Relaxed structures from a DFT study of N on O's site in GeO2 (P42/mnm)

They can include metastable forms, forms that only their symmetry keeps from distorting, and reference structures, such as a clean host or a free molecule. Many lattices were held, and may come from another functional. Learned potentials proposed many of the starting structures, and made any amorphous part.

A supercell with the defect (48 Ge, 1 N and 95 O atoms, net moment 1 μB), relaxed in HSE06:
144
Lattice="0 8.8233 8.6103 8.8233 0 -8.6103 0 8.8233 -8.6103" pbc="T T T"
N 7.484 7.484 -14.351
O 7.978 9.693 -12.905
Ge 6.62 11.031 -12.914
O 7.47 7.469 -11.462
Ge 4.411 8.826 -11.479
Ge 8.82 8.821 -11.476
O 5.764 10.175 -11.48
O 7.468 11.888 -11.478
O 7.969 5.265 -10.044
Ge 6.621 6.62 -10.038
O 5.265 7.969 -10.045
O 3.557 9.678 -10.046
O 7.971 9.68 -10.042
Ge 6.618 11.03 -10.045
O 5.264 12.38 -10.047
O 7.969 14.088 -10.046
O 7.469 3.064 -8.613
Ge 4.411 4.411 -8.61
O 5.764 5.764 -8.608
O 3.064 7.469 -8.613
O 7.472 7.472 -8.604
Ge 4.412 8.822 -8.611
O 5.764 10.174 -8.611
O 7.471 11.885 -8.609
O 7.978 0.87 -7.185
Ge 6.62 2.207 -7.177
O 5.265 3.557 -7.175
O 3.557 5.265 -7.175
O 7.97 5.266 -7.175
Ge 2.207 6.62 -7.177
Ge 6.618 6.618 -7.173
O 0.87 7.978 -7.185
O 5.265 7.969 -7.175
O 3.557 9.678 -7.176
O 7.97 9.678 -7.174
Ge 2.21 11.033 -7.181
Ge 6.615 11.029 -7.176
O 5.261 12.374 -7.179
O 7.971 14.085 -7.173
Ge 6.603 15.427 -7.191
O 5.77 1.345 -5.74
O 3.06 3.06 -5.74
O 7.471 3.061 -5.74
Ge 4.412 4.412 -5.74
O 1.345 5.771 -5.74
O 5.763 5.763 -5.74
O 3.061 7.471 -5.74
O 7.471 7.471 -5.74
Ge 4.412 8.824 -5.74
Ge 0.027 8.85 -5.74
O 1.359 10.182 -5.74
O 5.763 10.174 -5.74
O 3.059 11.883 -5.74
O 7.47 11.882 -5.74
Ge 4.409 13.232 -5.74
O 5.741 14.564 -5.74
O 3.556 0.857 -4.305
Ge 2.206 2.207 -4.305
O 0.856 3.556 -4.305
O 5.265 3.556 -4.306
O 3.557 5.265 -4.306
O 7.97 5.266 -4.306
Ge 2.207 6.62 -4.304
Ge 6.618 6.618 -4.308
O 0.87 7.979 -4.295
O 5.266 7.97 -4.306
O 3.557 9.678 -4.304
O 7.97 9.678 -4.307
Ge 2.21 11.033 -4.3
Ge 6.615 11.028 -4.305
O 0.855 12.381 -4.304
O 5.261 12.374 -4.301
O 3.551 14.084 -4.301
O 7.971 14.084 -4.308
Ge 2.205 15.438 -4.304
Ge 6.603 15.427 -4.289
O 5.261 16.795 -4.308
O 3.059 3.06 -2.871
Ge 0.002 4.412 -2.869
Ge 4.411 4.411 -2.871
O 1.352 5.764 -2.87
O 5.764 5.764 -2.873
O 3.065 7.469 -2.868
O 7.472 7.472 -2.876
Ge 4.412 8.822 -2.87
O 1.354 10.177 -2.867
O 5.764 10.173 -2.869
O 3.059 11.883 -2.866
O 7.471 11.884 -2.871
Ge -0.001 13.235 -2.87
Ge 4.408 13.231 -2.869
O 1.35 14.588 -2.869
O 5.76 14.583 -2.863
O 3.061 16.295 -2.872
Ge 2.204 2.204 -1.437
O 0.854 3.558 -1.436
O 3.557 5.264 -1.436
Ge 2.207 6.618 -1.435
Ge 6.62 6.621 -1.443
O 0.857 7.971 -1.431
O 5.265 7.969 -1.436
O 3.557 9.678 -1.434
O 7.971 9.68 -1.439
Ge 2.204 11.027 -1.433
Ge 6.618 11.03 -1.436
O 0.854 12.381 -1.434
O 5.264 12.38 -1.434
O 3.557 14.088 -1.434
Ge 2.207 15.441 -1.436
O 0.856 16.794 -1.439
O 1.354 1.354 -0.003
O 3.06 3.06 -0.004
Ge -0.001 4.412 0
Ge 4.408 4.408 -0.002
O 1.35 5.764 -0.001
O 5.76 5.76 -0.007
O 3.061 7.471 0.001
O 7.47 7.469 -0.019
Ge 0.001 8.824 0.002
Ge 4.411 8.826 -0.002
Ge 8.821 8.821 -0.004
O 1.352 10.175 0.002
O 5.764 10.175 -0.001
O 3.059 11.883 0
Ge 0.002 13.235 -0.001
O 1.352 14.588 0
O 0.855 3.557 1.434
O 3.551 5.261 1.431
Ge 2.205 6.615 1.434
O 0.855 7.97 1.436
O 5.261 7.971 1.438
O 3.557 9.68 1.434
Ge 2.206 11.03 1.435
O 0.856 12.38 1.434
Ge 0 4.412 2.87
O 1.351 5.763 2.87
O 3.058 7.47 2.87
Ge 0 8.824 2.87
Ge 4.4 8.826 2.87
O 1.353 10.176 2.87
Ge 0.002 13.224 2.87
O 0.855 7.97 4.304
Ge 0.001 8.824 5.738
O 1.352 10.175 5.738
